Relaxed crystal structures

KYGeS4 (P21/m), relaxed in r2SCAN+rVV10:
{"group": "P2_1/m", "cell": {"a": 6.444, "b": 6.608, "c": 8.536, "beta": 107.78}, "sites": [["K", "2e", 0.244, 0.25, 0.4398], ["Y", "2e", 0.2723, 0.25, 0.9465], ["Ge", "2e", 0.7255, 0.25, 0.8234], ["S", "2e", 0.9346, 0.25, 0.0808], ["S", "2e", 0.9253, 0.25, 0.6588], ["S", "4f", 0.5062, 0.0062, 0.214]]}

KYZrS4 (P21/m), relaxed in r2SCAN+rVV10:
{"group": "P2_1/m", "cell": {"a": 6.675, "b": 7.62, "c": 7.894, "beta": 105.83}, "sites": [["K", "2e", 0.1794, 0.25, 0.5009], ["Y", "2e", -0.0041, 0.25, -0.0129], ["Zr", "2b", 0.5, 0, 0], ["S", "2e", 0.4028, 0.25, 0.1855], ["S", "2e", 0.5884, 0.25, 0.8084], ["S", "4f", 0.8788, 0.0062, 0.1951]]}

KGaGeS4 (C2), relaxed in r2SCAN+rVV10:
{"group": "C2", "cell": {"a": 10.153, "b": 10.075, "c": 8.337, "beta": 111.27}, "sites": [["K", "4c", 0.1305, 0.475, 0.3076], ["Ga", "4c", 0.9194, 0.135, 0.1511], ["Ge", "4c", 0.668, 0.3846, 0.1599], ["S", "4c", 0.0895, 0.9981, 0.3348], ["S", "4c", 0.8355, 0.2539, 0.3324], ["S", "2a", 0, 0.2738, 0], ["S", "2a", 0, 0.7461, 0], ["S", "4c", 0.2341, 0.5117, -0.0198]]}

KMo2S4 (P-1), relaxed in r2SCAN+rVV10:
{"group": "P-1", "cell": {"a": 5.739, "b": 6.585, "c": 8.195, "alpha": 100.58, "beta": 82.35, "gamma": 89.49}, "sites": [["K", "2i", 0.2524, 0.2394, 0.4971], ["Mo", "2i", 0.1939, 0.1435, 0.0072], ["Mo", "2i", 0.194, 0.6145, 0.0064], ["S", "2i", 0.0521, 0.9247, 0.2057], ["S", "2i", 0.0391, 0.429, 0.218], ["S", "2i", 0.5607, 0.1627, 0.1563], ["S", "2i", 0.5461, 0.664, 0.1687]]}

KYZrS4 (Pmma), relaxed in r2SCAN+rVV10:
{"group": "Pmma", "cell": {"a": 15.054, "b": 3.844, "c": 6.685}, "sites": [["K", "2e", 0.25, 0, 0.6657], ["Y", "2a", 0, 0, 0], ["Zr", "2d", 0, 0.5, 0.5], ["S", "4i", 0.0948, 0, 0.3469], ["S", "4j", 0.0973, 0.5, 0.8164]]}

KYZrS4 (Pmma), relaxed in r2SCAN+rVV10:
{"group": "Pmma", "cell": {"a": 15.41, "b": 3.846, "c": 6.659}, "sites": [["K", "2f", 0.25, 0.5, 0.5027], ["Y", "2a", 0, 0, 0], ["Zr", "2d", 0, 0.5, 0.5], ["S", "4i", 0.0947, 0, 0.3492], ["S", "4j", 0.0937, 0.5, 0.8142]]}

KBiZrS4 (Pmma), relaxed in r2SCAN+rVV10:
{"group": "Pmma", "cell": {"a": 15.175, "b": 3.862, "c": 6.833}, "sites": [["K", "2e", 0.25, 0, 0.658], ["Bi", "2a", 0, 0, 0], ["Zr", "2d", 0, 0.5, 0.5], ["S", "4i", 0.0938, 0, 0.3496], ["S", "4j", 0.099, 0.5, 0.8063]]}

KBiHfS4 (Cm), relaxed in r2SCAN+rVV10:
{"group": "Cm", "cell": {"a": 15.375, "b": 3.834, "c": 6.808, "beta": 97.24}, "sites": [["K", "2a", 0.247, 0, 0.41], ["Bi", "2a", -0.0055, 0, 0], ["Hf", "2a", 0.0035, 0.5, 0.509], ["S", "2a", 0.0938, 0, 0.6838], ["S", "2a", 0.0961, 0.5, 0.2296], ["S", "2a", 0.9068, 0, 0.3346], ["S", "2a", 0.9004, 0.5, 0.7773]]}

KBiHfS4 (Pmm2), relaxed in r2SCAN+rVV10:
{"group": "Pmm2", "cell": {"a": 15.253, "b": 3.835, "c": 6.808}, "sites": [["K", "1a", 0, 0, 0.34], ["K", "1d", 0.5, 0.5, 0.4844], ["Bi", "2e", 0.2531, 0, 0.003], ["Hf", "2f", 0.2441, 0.5, 0.5094], ["S", "2e", 0.3411, 0, 0.3625], ["S", "2f", 0.3473, 0.5, 0.807], ["S", "2e", 0.154, 0, 0.6584], ["S", "2f", 0.1518, 0.5, 0.2035]]}

KBiHfS4 (Pmm2), relaxed in r2SCAN:
{"group": "Pmm2", "cell": {"a": 15.439, "b": 3.853, "c": 6.84}, "sites": [["K", "1a", 0, 0, 0.34], ["K", "1d", 0.5, 0.5, 0.4876], ["Bi", "2e", 0.2526, 0, 0.0025], ["Hf", "2f", 0.2447, 0.5, 0.5084], ["S", "2e", 0.3403, 0, 0.3618], ["S", "2f", 0.3454, 0.5, 0.8067], ["S", "2e", 0.1558, 0, 0.6564], ["S", "2f", 0.1529, 0.5, 0.2041]]}

KBiZrS4 (P-1), relaxed in r2SCAN+rVV10:
{"group": "P-1", "cell": {"a": 6.648, "b": 7.841, "c": 7.826, "alpha": 75.62, "beta": 82.61, "gamma": 89.66}, "sites": [["K", "2i", 0.1759, 0.2416, 0.4986], ["Bi", "2i", 0.2564, 0.379, 0.9841], ["Zr", "2i", 0.2507, 0.875, 0.0016], ["S", "2i", 0.0453, 0.067, 0.1884], ["S", "2i", 0.077, 0.5939, 0.2039], ["S", "2i", 0.4324, 0.6981, 0.7979], ["S", "2i", 0.4578, 0.1548, 0.8047]]}
